Relaxed point defects in Y3DyS6 (P21/m)

Each is one defect in a periodic cell, named by the atoms that it adds and removes. Nearby atoms may have rearranged, and its site needn't be the most stable one. Unless it was free, the lattice is the bulk crystal's, which may come from another functional.

One Y vacancy (Dy6S36Y17, charge -2, atomic moments summing to 0.7 μB), loosely relaxed in r2SCAN+rVV10:
59
Lattice="-10.968 0 -0.006 3.615 0 -10.6564 0 -11.7772 0" pbc="T T T"
Y -3.848 -8.79 -10.658
Y 0.268 -10.791 -10.574
Y 0.168 -6.879 -10.643
Y 0.172 -2.928 -10.648
S 2.228 -8.775 -10.312
S 2.232 -1.03 -10.311
S 2.287 -4.902 -10.249
S -2.587 -10.793 -9.457
S -2.464 -6.839 -9.455
S -2.46 -2.972 -9.457
Y -7.553 -6.991 -8.626
Y -7.551 -2.822 -8.628
S -5.323 -8.734 -8.278
S -5.351 -4.902 -8.274
S -5.319 -1.066 -8.28
S 0.61 -6.857 -7.984
S 0.617 -2.947 -7.988
S 0.38 -10.792 -7.945
Y -3.937 -10.788 -7.16
Y -3.776 -6.872 -7.136
Y -3.776 -2.937 -7.138
S -7.924 -8.741 -6.312
S -7.882 -4.912 -6.331
S -7.92 -1.074 -6.312
Dy 0.349 -8.851 -6.247
Dy 0.387 -4.904 -6.215
Dy 0.349 -0.961 -6.248
S -2.342 -8.855 -5.983
S -2.283 -4.905 -5.992
S -2.344 -0.95 -5.988
S -5.033 -6.867 -4.666
S -5.037 -2.939 -4.671
Dy -7.72 -10.797 -4.568
S -5.051 -10.796 -4.634
Dy -7.706 -6.883 -4.412
Dy -7.707 -2.933 -4.414
S 0.545 -10.792 -4.276
S 0.547 -6.85 -4.262
S 0.548 -2.952 -4.262
Y -3.563 -4.9 -3.56
Y -3.564 -8.829 -3.539
Y -3.561 -0.984 -3.54
S -7.961 -0.927 -2.654
S -7.972 -8.894 -2.649
S -7.98 -4.909 -2.635
S -1.972 -10.796 -2.411
S -2.004 -6.842 -2.432
S -1.997 -2.971 -2.432
Y 0.156 -8.8 -2.058
Y 0.161 -1.012 -2.056
Y 0.189 -4.908 -2.04
S -4.815 -8.861 -1.196
S -4.827 -4.904 -1.235
S -4.812 -0.947 -1.196
S -9.585 -10.793 -0.549
S -9.617 -6.875 -0.418
S -9.616 -2.937 -0.421
Y -7.467 -4.905 -0.021
Y -7.459 -1.02 -0.006

One interstitial S atom (Dy6S37Y18, charge -2), loosely relaxed in r2SCAN+rVV10:
61
Lattice="-10.968 0 -0.006 3.615 0 -10.6564 0 -11.7772 0" pbc="T T T"
Y 0.088 -10.751 -10.553
Y 0.089 -3.003 -10.557
Y -3.687 -0.983 -10.493
S 2.242 -8.813 -10.269
S 2.245 -4.931 -10.269
S 2.251 -0.984 -10.236
S -2.601 -10.432 -9.595
S -2.596 -3.313 -9.595
S -2.559 -6.871 -9.519
Y -7.486 -10.779 -8.631
Y -7.559 -6.87 -8.614
Y -7.487 -2.964 -8.63
S -5.387 -8.827 -8.301
S -5.384 -4.913 -8.298
S -5.329 -0.983 -8.226
S -1.8 -0.982 -8.197
S 0.755 -10.675 -7.971
S 0.587 -6.873 -7.998
S 0.75 -3.071 -7.973
Y -3.828 -6.873 -7.201
Y -3.502 -10.962 -7.119
Y -3.502 -2.784 -7.12
S -7.887 -8.812 -6.369
S -7.886 -4.933 -6.37
S -7.982 -0.985 -6.406
Dy 0.143 -0.986 -6.401
Dy 0.366 -8.809 -6.192
Dy 0.367 -4.938 -6.194
S -2.297 -8.809 -6.022
S -2.297 -4.937 -6.022
S -2.298 -0.986 -5.369
S -5.08 -10.759 -4.751
S -5.02 -6.872 -4.707
S -5.081 -2.986 -4.75
Dy -7.746 -10.84 -4.461
Dy -7.676 -6.871 -4.464
Dy -7.746 -2.902 -4.461
S 0.516 -10.811 -4.293
S 0.55 -6.871 -4.269
S 0.516 -2.933 -4.292
Y -3.568 -8.858 -3.576
Y -3.567 -4.885 -3.577
Y -3.876 -0.983 -3.409
S -8.033 -8.842 -2.744
S -8.033 -4.902 -2.744
S -7.896 -0.983 -2.624
S -2.008 -6.872 -2.425
S -2.07 -10.806 -2.33
S -2.068 -2.942 -2.329
Y 0.106 -8.877 -2.075
Y 0.111 -4.87 -2.074
Y 0.151 -0.986 -2.053
S -4.853 -8.806 -1.288
S -4.854 -4.947 -1.29
S -4.855 -0.988 -1.018
S -9.746 -6.873 -0.473
S -9.654 -10.796 -0.436
S -9.651 -2.949 -0.434
Y -7.641 -8.731 -0.135
Y -7.64 -5.013 -0.136
Y -3.521 -6.876 -0.008

One interstitial Dy atom (Dy7S36Y18, charge +3), loosely relaxed in r2SCAN+rVV10:
61
Lattice="-10.968 0 -0.006 3.615 0 -10.6564 0 -11.7772 0" pbc="T T T"
S 2.291 -8.806 -10.278
S 2.293 -4.94 -10.275
S 2.316 -0.984 -10.296
S -2.531 -6.868 -9.502
S -2.697 -10.763 -9.449
S -2.705 -2.98 -9.443
Dy -1.302 -0.986 -8.659
Y -7.525 -10.799 -8.641
Y -7.555 -6.873 -8.625
Y -7.522 -2.946 -8.638
S -5.409 -8.805 -8.321
S -5.408 -4.94 -8.322
S -5.433 -0.979 -8.293
S 0.571 -10.913 -8.023
S 0.586 -6.878 -8.029
S 0.571 -2.837 -8.027
Y -3.791 -6.876 -7.165
Y -3.982 -10.727 -7.067
Y -3.988 -3.013 -7.065
S -7.951 -8.881 -6.445
S -7.952 -4.874 -6.445
S -7.84 -0.989 -6.357
Dy 0.3 -8.831 -6.278
Dy 0.299 -4.924 -6.281
S -2.284 -0.983 -6.157
S -2.357 -8.866 -6.036
S -2.361 -4.876 -6.042
Dy 0.548 -0.988 -5.951
S -5.069 -6.873 -4.731
S -5.025 -10.833 -4.599
S -5.024 -2.912 -4.594
Dy -7.735 -6.876 -4.528
Dy -7.672 -10.755 -4.431
S 0.509 -6.874 -4.36
Dy -7.67 -2.994 -4.432
S 0.572 -10.75 -4.277
S 0.574 -3.002 -4.279
Y -3.575 -8.785 -3.582
Y -3.574 -4.963 -3.583
Y -3.597 -0.982 -3.45
S -7.982 -8.788 -2.725
S -7.982 -4.964 -2.726
S -7.95 -0.987 -2.715
S -1.95 -10.797 -2.52
S -1.949 -2.949 -2.524
S -1.994 -6.875 -2.404
Y 0.2 -8.803 -2.106
Y 0.2 -4.946 -2.107
Y 0.185 -0.985 -2.073
S -4.85 -8.88 -1.237
S -4.849 -4.861 -1.239
S -4.716 -0.987 -0.94
S -9.646 -2.968 -0.453
S -9.644 -10.778 -0.45
S -9.633 -6.873 -0.44
Y -3.208 -3.095 -0.153
Y -3.214 -10.651 -0.149
Y -7.539 -8.774 -0.105
Y -7.537 -4.963 -0.109
Y -7.728 -0.983 -0.104
Y -3.55 -6.87 -0.003

One interstitial Y atom (Dy6S36Y19, charge +3), relaxed in r2SCAN+rVV10:
61
Lattice="-10.968 0 -0.006 3.615 0 -10.6564 0 -11.7772 0" pbc="T T T"
S 2.291 -8.806 -10.277
S 2.293 -4.941 -10.275
S 2.317 -0.984 -10.295
S -2.531 -6.868 -9.501
S -2.701 -10.762 -9.45
S -2.709 -2.981 -9.444
Y -1.297 -0.986 -8.667
Y -7.522 -10.798 -8.64
Y -7.555 -6.873 -8.625
Y -7.521 -2.947 -8.638
S -5.41 -8.803 -8.321
S -5.409 -4.941 -8.321
S -5.433 -0.98 -8.292
S 0.572 -10.91 -8.023
S 0.586 -6.878 -8.028
S 0.57 -2.84 -8.027
Y -3.791 -6.875 -7.165
Y -3.983 -10.726 -7.066
Y -3.987 -3.013 -7.063
S -7.952 -8.88 -6.445
S -7.953 -4.875 -6.445
S -7.841 -0.989 -6.358
Dy 0.3 -8.83 -6.276
Dy 0.299 -4.926 -6.279
S -2.286 -0.981 -6.152
S -2.357 -8.865 -6.035
S -2.361 -4.877 -6.04
Dy 0.547 -0.989 -5.95
S -5.068 -6.873 -4.731
S -5.026 -10.834 -4.597
S -5.025 -2.911 -4.593
Dy -7.735 -6.876 -4.527
Dy -7.673 -10.756 -4.431
S 0.509 -6.874 -4.359
Dy -7.672 -2.993 -4.432
S 0.572 -10.749 -4.277
S 0.574 -3.003 -4.279
Y -3.576 -8.785 -3.582
Y -3.574 -4.962 -3.582
Y -3.594 -0.982 -3.451
S -7.983 -8.788 -2.725
S -7.983 -4.964 -2.726
S -7.95 -0.987 -2.715
S -1.949 -10.796 -2.521
S -1.948 -2.95 -2.525
S -1.995 -6.875 -2.404
Y 0.2 -8.803 -2.106
Y 0.199 -4.947 -2.107
Y 0.185 -0.985 -2.073
S -4.85 -8.879 -1.237
S -4.849 -4.861 -1.239
S -4.715 -0.987 -0.941
S -9.645 -10.777 -0.45
S -9.647 -2.968 -0.453
S -9.634 -6.873 -0.44
Y -3.212 -10.65 -0.152
Y -3.205 -3.096 -0.156
Y -7.54 -8.772 -0.105
Y -7.539 -4.965 -0.109
Y -7.731 -0.983 -0.104
Y -3.55 -6.869 -0.002

Dy in place of one S atom (Dy7S35Y18, charge -1), loosely relaxed in r2SCAN+rVV10:
60
Lattice="-10.968 0 -0.006 3.615 0 -10.6564 0 -11.7772 0" pbc="T T T"
Y 0.299 -10.81 -10.64
Y -3.865 -8.852 -10.642
Y 0.161 -6.848 -10.599
Y 0.138 -2.981 -10.588
S 2.268 -8.833 -10.268
S 2.267 -0.984 -10.279
S 2.261 -4.909 -10.249
S -2.507 -10.816 -9.369
S -2.49 -6.867 -9.42
S -2.488 -2.968 -9.424
Y -7.526 -10.793 -8.613
Y -7.53 -6.863 -8.601
Y -7.529 -2.954 -8.61
S -5.405 -8.82 -8.252
S -5.378 -4.903 -8.288
S -5.392 -1.012 -8.267
S 0.619 -10.783 -7.97
S 0.644 -6.826 -7.984
S 0.652 -2.929 -7.973
Y -3.928 -10.802 -7.193
Y -3.841 -6.834 -7.163
Y -3.817 -2.966 -7.134
S -7.931 -4.9 -6.379
S -7.871 -8.852 -6.33
Dy 0.416 -8.751 -6.267
S -7.886 -0.97 -6.336
Dy 0.337 -4.878 -6.189
Dy 0.393 -0.998 -6.217
S -2.307 -4.927 -6.012
S -2.332 -8.794 -5.94
S -2.35 -1.034 -5.905
S -5.136 -6.683 -4.783
S -5.112 -3.113 -4.749
S -4.782 -10.793 -4.499
Dy -7.528 -10.791 -4.431
Dy -7.752 -6.843 -4.433
Dy -7.743 -2.964 -4.438
Dy -1.859 -10.75 -4.313
S 0.522 -6.87 -4.277
S 0.518 -2.922 -4.27
S 0.696 -10.75 -4.231
Y -3.47 -4.922 -3.543
Y -3.914 -8.492 -3.384
Y -3.773 -1.324 -3.424
S -7.876 -8.813 -2.655
S -8.006 -4.901 -2.659
S -7.92 -0.982 -2.671
S -1.989 -6.881 -2.376
S -1.974 -3.003 -2.354
Y 0.235 -8.756 -1.981
Y 0.176 -4.906 -2.013
Y 0.197 -1.064 -1.981
S -4.845 -4.924 -1.247
S -4.82 -0.961 -1.088
S -4.836 -8.889 -1.029
S -9.589 -10.804 -0.396
S -9.579 -6.872 -0.368
S -9.58 -2.96 -0.373
Y -7.478 -4.916 -0.035
Y -7.471 -0.993 -0.006

Y in place of one S atom (Dy6S35Y19, charge -1), loosely relaxed in r2SCAN+rVV10:
60
Lattice="-10.968 0 -0.006 3.615 0 -10.6564 0 -11.7772 0" pbc="T T T"
Y 0.31 -10.81 -10.647
Y -3.865 -8.854 -10.642
Y 0.162 -6.846 -10.6
Y 0.139 -2.986 -10.591
S 2.269 -8.829 -10.266
S 2.268 -0.987 -10.279
S 2.263 -4.91 -10.248
S -2.507 -10.817 -9.367
S -2.491 -6.866 -9.422
S -2.487 -2.969 -9.425
Y -7.526 -10.793 -8.614
Y -7.529 -6.862 -8.599
Y -7.527 -2.954 -8.611
S -5.404 -8.819 -8.25
S -5.38 -4.901 -8.289
S -5.39 -1.011 -8.265
S 0.62 -10.784 -7.973
S 0.645 -6.824 -7.985
S 0.651 -2.933 -7.976
Y -3.924 -10.8 -7.192
Y -3.84 -6.83 -7.164
Y -3.815 -2.967 -7.136
S -7.93 -4.899 -6.38
S -7.872 -8.853 -6.33
Dy 0.415 -8.75 -6.271
S -7.886 -0.968 -6.334
Dy 0.339 -4.879 -6.187
Dy 0.396 -1.005 -6.227
S -2.304 -4.926 -6.015
S -2.333 -8.791 -5.941
S -2.349 -1.037 -5.9
S -5.138 -6.676 -4.787
S -5.112 -3.113 -4.754
S -4.782 -10.795 -4.495
Dy -7.526 -10.79 -4.43
Dy -7.754 -6.842 -4.435
Dy -7.743 -2.964 -4.437
Y -1.868 -10.747 -4.295
S 0.521 -6.872 -4.277
S 0.519 -2.922 -4.272
S 0.695 -10.752 -4.237
Y -3.465 -4.92 -3.547
Y -3.929 -8.486 -3.38
Y -3.773 -1.331 -3.417
S -7.874 -8.814 -2.656
S -8.008 -4.902 -2.659
S -7.919 -0.98 -2.671
S -1.993 -6.881 -2.379
S -1.971 -3.008 -2.353
Y 0.226 -8.756 -1.978
Y 0.175 -4.907 -2.011
Y 0.193 -1.062 -1.984
S -4.847 -4.926 -1.251
S -4.819 -0.96 -1.083
S -4.836 -8.89 -1.023
S -9.589 -10.803 -0.397
S -9.578 -6.874 -0.367
S -9.58 -2.959 -0.374
Y -7.479 -4.916 -0.036
Y -7.471 -0.992 -0.005
